Relaxed surfaces of HfTmN2 (Fd-3m)

Miller indices refer to the conventional cell with roughly a = 9.3 Å. A slab's termination, or an adsorbate's site, needn't be the most stable one. Unless it was free, the lattice is the bulk crystal's, which may come from another functional.

A (100) slab (12 Hf, 24 N and 12 Tm atoms), relaxed in r2SCAN:
48
Lattice="6.5528 0 0 0 6.5528 0 0 0 26.9869" pbc="T T F"
N 0.103 0 7.681
N 3.173 0 7.681
Tm 4.915 1.644 7.721
N 0.094 3.276 7.732
N 3.183 3.276 7.732
Tm 4.915 4.909 7.721
Hf 1.638 1.639 7.852
Hf 1.638 4.914 7.852
N 1.638 1.702 9.947
N 1.638 4.851 9.947
Tm 3.302 0 10.048
Tm 6.528 0 10.048
N 4.915 1.704 10.018
Hf 3.311 3.276 10.034
Hf 6.518 3.276 10.034
N 4.915 4.849 10.018
Tm 1.638 1.64 12.33
Hf 4.915 1.642 12.324
N 3.347 3.276 12.306
N 6.482 3.276 12.306
Tm 1.638 4.913 12.33
Hf 4.915 4.911 12.324
N 3.345 0 12.409
N 6.484 0 12.409
N 4.915 1.569 14.578
N 4.915 4.984 14.578
Hf 0.004 0 14.663
Hf 3.273 0 14.663
N 1.638 1.567 14.681
Tm 0.002 3.276 14.657
Tm 3.274 3.276 14.657
N 1.638 4.985 14.681
Tm 4.915 1.613 16.939
Tm 4.915 4.94 16.939
N 0.066 0 16.969
N 3.21 0 16.969
Hf 1.638 1.604 16.953
N 0.064 3.276 17.04
N 3.213 3.276 17.04
Hf 1.638 4.949 16.953
Hf 0.001 3.276 19.135
Hf 3.276 3.276 19.135
Tm 0.006 0 19.266
Tm 3.271 0 19.266
N 1.638 1.732 19.255
N 4.915 1.742 19.306
N 1.638 4.821 19.255
N 4.915 4.811 19.306
